Orthorhombic PbHgPCl from first principles

PbHgPCl was built from CaHgPI (Pmm2; itself a randomly generated crystal) by replacing I by Cl, then replacing Ca by Pb.

We optimised the atoms and lattice with plane-wave rev-vdW-DF2 in VASP, keeping the symmetry. We then ran the hybrid HSE03 (VASP), MS2 (GPAW) and LDA (GPAW) on the result.

Computing times, on virtual CPUs of a shared server
Method | k-points | One run
rev-vdW-DF2 (VASP) | 7×6×6 | not given
LDA (GPAW) | 7×6×6 | 2 min on 2 CPUs
MS2 (GPAW) | 7×6×6 | 6 min on 2 CPUs
HSE03 (VASP) | 4×3×3 | not given
One run is the wall time to compute the 4-atom cell from scratch, at fixed geometry with those k-points, plus any analysis of its bands, orbitals and charges, which differs between methods.

The cell's proportions changed by 44% as it relaxed. A machine-learned potential finds that this structure, once disturbed, distorts and gains at least 94 meV per atom. Spin-orbit coupling is left out of the properties listed below, though the crystal holds Hg and Pb. The formation energy's elemental references include orthorhombic P.

The crystal is orthorhombic (Pmm2). Its primitive cell in extended XYZ format, in Å:
4
Lattice="4.6681 0 0 0 4.3216 0 0 0 6.4825" pbc="T T T"
P 0 2.161 4.745
Pb 0 0 2.934
Cl 2.334 0 1.21
Hg 2.334 2.161 5.607

Hg has 2 Cl at 3.00 and 2 P at 2.49 Å.

At 0 K, rev-vdW-DF2 finds it unstable, with imaginary vibration at the zone centre (down to 38i cm⁻¹).

Band gap (eV): rev-vdW-DF2 gives 0.10, HSE03 gives 0.56, MS2 gives 0.32, LDA gives 0.00
Formation energy (eV/atom): rev-vdW-DF2 gives −0.180
Volume per atom (Å³): rev-vdW-DF2 gives 32.69
Harmonic-mean hole mass (m_e): MS2 gives 0.87
Highest TO phonon at Γ (cm⁻¹): rev-vdW-DF2 gives 296